Relaxed point defects in MgZr3Sn3O13 (P63)

Each is one defect in a periodic cell, named by the atoms that it adds and removes. Nearby atoms may have rearranged, and its site needn't be the most stable one. Unless it was free, the lattice is the bulk crystal's, which may come from another functional.

One interstitial H atom (HMg4O52Sn12Zr12, charge +1), loosely relaxed in r2SCAN:
81
Lattice="0 0 -9.7279 5.3832 -9.324 0 -5.3832 -9.324 0" pbc="T T T"
Zr 0.442 -15.696 -9.695
Zr 2.598 -10.394 -9.706
Mg 5.333 -9.281 -9.704
Sn 0.3 -8.009 -9.712
Sn -1.724 -5.564 -9.707
Sn 1.413 -5.036 -9.696
H -0.778 -12.182 -9.321
O -0.007 -6.202 -8.733
O -1.44 -11.918 -8.619
O 1.971 -8.545 -8.598
O -3.016 -6.767 -8.603
O 1.054 -3.301 -8.591
O -0.519 -17.069 -8.482
O 4.273 -10.534 -8.498
O -3.797 -9.668 -8.51
O 0.302 -14.105 -8.376
O 1.298 -11.315 -8.386
O -0.884 -8.994 -8.356
O -1.973 -4.046 -8.353
O 2.857 -5.58 -8.342
Sn 1.722 -13.062 -7.271
Sn -0.254 -10.568 -7.255
Mg 5.378 -9.315 -7.272
Zr -2.613 -8.23 -7.268
Zr 3.038 -7.478 -7.252
Zr -0.459 -2.93 -7.262
Sn -1.397 -13.657 -7.221
O -0.032 -12.405 -6.328
O -2.004 -10.173 -6.258
O 2.991 -11.856 -6.167
O -1.018 -15.344 -6.143
O 3.766 -8.985 -6.052
O -4.279 -8.106 -6.057
O 0.5 -1.556 -6.06
O -2.857 -13.045 -5.952
O -0.325 -4.507 -5.951
O 1.953 -14.575 -5.919
O 0.892 -9.619 -5.896
O -1.325 -7.344 -5.937
O 1.614 -6.781 -5.942
Sn -1.73 -5.567 -4.855
Sn 1.402 -5.033 -4.859
Zr 0.461 -15.707 -4.799
Zr -3.068 -11.173 -4.83
Zr 2.601 -10.403 -4.807
Mg 5.374 -9.319 -4.845
Sn 0.301 -7.998 -4.821
O -0.015 -6.188 -3.871
O 1.016 -3.316 -3.756
O 1.974 -8.534 -3.722
O -3.015 -6.76 -3.737
O -0.516 -17.082 -3.622
O 4.279 -10.544 -3.625
O -3.784 -9.659 -3.629
O 0.298 -14.109 -3.494
O -1.631 -11.847 -3.517
O 1.289 -11.316 -3.494
O -0.907 -8.994 -3.501
O 2.838 -5.578 -3.502
O -1.99 -4.051 -3.49
Sn -1.437 -13.592 -2.423
Sn 1.696 -13.062 -2.394
Sn -0.324 -10.609 -2.418
Mg 5.363 -9.313 -2.417
Zr -2.618 -8.222 -2.394
Zr 3.043 -7.441 -2.395
Zr -0.484 -2.968 -2.433
O -0.045 -12.415 -1.382
O -1.03 -15.296 -1.302
O 2.992 -11.867 -1.31
O -2.014 -10.104 -1.317
O 3.754 -8.972 -1.199
O -4.302 -8.097 -1.194
O 0.469 -1.543 -1.206
O -2.874 -13.045 -1.068
O 0.857 -9.646 -1.052
O -1.322 -7.324 -1.079
O 1.62 -6.777 -1.072
O -0.316 -4.494 -1.067
O 1.957 -14.576 -1.049
Zr -3.203 -11.144 -0.064

One interstitial H atom (HMg4O52Sn12Zr12, charge -1), loosely relaxed in r2SCAN:
81
Lattice="0 0 -9.7279 5.3832 -9.324 0 -5.3832 -9.324 0" pbc="T T T"
Zr 0.428 -15.702 -9.708
Zr -3.059 -11.187 -9.661
Zr 2.617 -10.397 -9.662
Mg -5.377 -9.325 -9.697
Sn 0.33 -8.024 -9.719
Sn 1.403 -5.038 -9.727
O 0.002 -6.233 -8.765
O -0.098 -14.188 -8.62
O 2.012 -8.494 -8.611
O -3.031 -6.7 -8.588
O 1.095 -3.309 -8.616
O -0.507 -17.097 -8.479
O 4.31 -10.534 -8.482
O -3.752 -9.635 -8.488
O -1.68 -4.033 -8.469
O 1.238 -11.109 -8.428
O -0.907 -8.937 -8.358
O -1.617 -11.814 -8.332
O 2.705 -5.619 -8.285
Sn 1.801 -13.224 -7.403
Sn -1.5 -13.608 -7.309
Sn -0.32 -10.562 -7.288
Mg -5.369 -9.335 -7.269
Zr 3.075 -7.454 -7.258
Zr -2.612 -8.173 -7.237
Zr -0.439 -2.978 -7.241
O -1.008 -15.284 -6.166
O 3.154 -11.834 -6.167
O -2.002 -10.057 -6.17
O -0.25 -12.339 -6.093
O 0.568 -1.538 -6.05
O 3.793 -8.982 -6.05
O -4.288 -8.117 -6.048
O -2.912 -13.063 -5.939
O 0.891 -9.671 -5.906
O -1.273 -7.368 -5.909
O 1.642 -6.814 -5.908
O -0.312 -4.552 -5.898
O 2.017 -14.771 -5.807
H -0.485 -12.26 -5.13
Zr -3.085 -11.168 -4.863
Zr 2.648 -10.43 -4.869
Zr 0.465 -15.707 -4.825
Mg -5.375 -9.324 -4.834
Sn 0.342 -8.047 -4.819
Sn -1.693 -5.632 -4.762
Sn 1.41 -5.059 -4.826
O 0.032 -6.248 -3.822
O 2.013 -8.563 -3.736
O 1.048 -3.33 -3.719
O -0.493 -17.111 -3.62
O -1.53 -11.894 -3.621
O 4.304 -10.553 -3.621
O -3.774 -9.699 -3.616
O -2.985 -6.821 -3.638
O 0.33 -14.109 -3.525
O 1.325 -11.342 -3.547
O -0.871 -9.028 -3.495
O 2.873 -5.587 -3.509
O -1.949 -4.07 -3.467
Sn -1.399 -13.61 -2.413
Sn 1.739 -13.068 -2.405
Sn -0.268 -10.629 -2.42
Zr -2.603 -8.3 -2.367
Zr 3.071 -7.475 -2.396
Zr -0.44 -2.935 -2.396
Mg -0.001 -0.008 -2.402
O 0.012 -12.428 -1.452
O -1.013 -15.357 -1.385
O 3.012 -11.863 -1.305
O -1.958 -10.176 -1.32
O 3.791 -8.975 -1.186
O -4.271 -8.157 -1.197
O 0.516 -1.57 -1.183
O -2.815 -13.064 -1.055
O 0.919 -9.606 -1.112
O -1.31 -7.361 -1.077
O 1.636 -6.781 -1.098
O -0.276 -4.551 -1.148
O 1.973 -14.575 -1.049
Sn -1.693 -5.586 -0.024

One interstitial H atom (HMg4O52Sn12Zr12, atomic moments summing to 0.8 μB), loosely relaxed in r2SCAN:
81
Lattice="0 0 -9.7279 5.3832 -9.324 0 -5.3832 -9.324 0" pbc="T T T"
Zr 0.442 -15.696 -9.685
Zr -3.059 -11.186 -9.681
Zr 2.614 -10.415 -9.671
Mg -5.382 -9.321 -9.698
O 0.008 -6.222 -8.759
O 1.983 -8.546 -8.598
O -3.021 -6.731 -8.592
O 1.067 -3.335 -8.608
O -0.506 -17.085 -8.481
O 4.296 -10.541 -8.482
O -3.765 -9.656 -8.488
O 0.186 -14.117 -8.4
O -0.909 -8.953 -8.377
O 2.806 -5.633 -8.37
O -1.835 -4.034 -8.425
O -1.602 -11.84 -8.343
O 1.281 -11.281 -8.348
Sn -1.488 -13.625 -7.313
Sn 1.794 -13.145 -7.337
Sn -0.313 -10.56 -7.303
Mg -5.376 -9.327 -7.27
Zr -2.613 -8.206 -7.254
Zr 3.054 -7.473 -7.255
Zr -0.424 -2.96 -7.248
O -1.038 -15.304 -6.161
O 3.081 -11.862 -6.165
O -1.991 -10.088 -6.174
O -0.116 -12.396 -6.148
O 3.786 -8.983 -6.053
O -4.29 -8.105 -6.053
O 0.54 -1.547 -6.056
O 1.979 -14.654 -5.872
O -2.881 -13.062 -5.934
O 0.884 -9.663 -5.91
O -1.299 -7.354 -5.927
O 1.626 -6.802 -5.934
O -0.311 -4.534 -5.924
H -0.269 -12.341 -5.169
Zr 0.448 -15.715 -4.834
Zr -3.079 -11.171 -4.843
Zr 2.637 -10.415 -4.847
Mg -5.378 -9.322 -4.833
Sn 0.322 -8.035 -4.827
Sn -1.712 -5.602 -4.806
Sn 1.413 -5.053 -4.832
O 0.012 -6.229 -3.851
O 1.999 -8.549 -3.731
O -3.007 -6.799 -3.696
O 1.043 -3.327 -3.728
O -0.498 -17.098 -3.616
O -1.533 -11.888 -3.621
O 1.308 -11.339 -3.552
O 4.298 -10.544 -3.62
O -3.775 -9.683 -3.618
O 0.315 -14.106 -3.543
O -0.877 -9.009 -3.485
O 2.863 -5.592 -3.495
O -1.957 -4.063 -3.477
Sn -1.406 -13.605 -2.418
Sn 1.728 -13.075 -2.411
Sn -0.287 -10.627 -2.42
Zr -2.609 -8.262 -2.382
Zr 3.072 -7.472 -2.398
Zr -0.443 -2.936 -2.399
Mg 0.002 -0.004 -2.398
O 0.002 -12.432 -1.45
O -1.009 -15.32 -1.325
O 3.004 -11.865 -1.308
O -1.982 -10.155 -1.327
O 3.777 -8.986 -1.182
O -4.283 -8.114 -1.185
O 0.515 -1.564 -1.183
O -2.833 -13.055 -1.065
O 0.892 -9.655 -1.062
O -1.311 -7.347 -1.085
O 1.63 -6.796 -1.1
O -0.292 -4.533 -1.121
O 1.963 -14.582 -1.049
Sn 0.322 -8.022 0
Sn -1.704 -5.582 -0.01
Sn 1.409 -5.046 -0.01
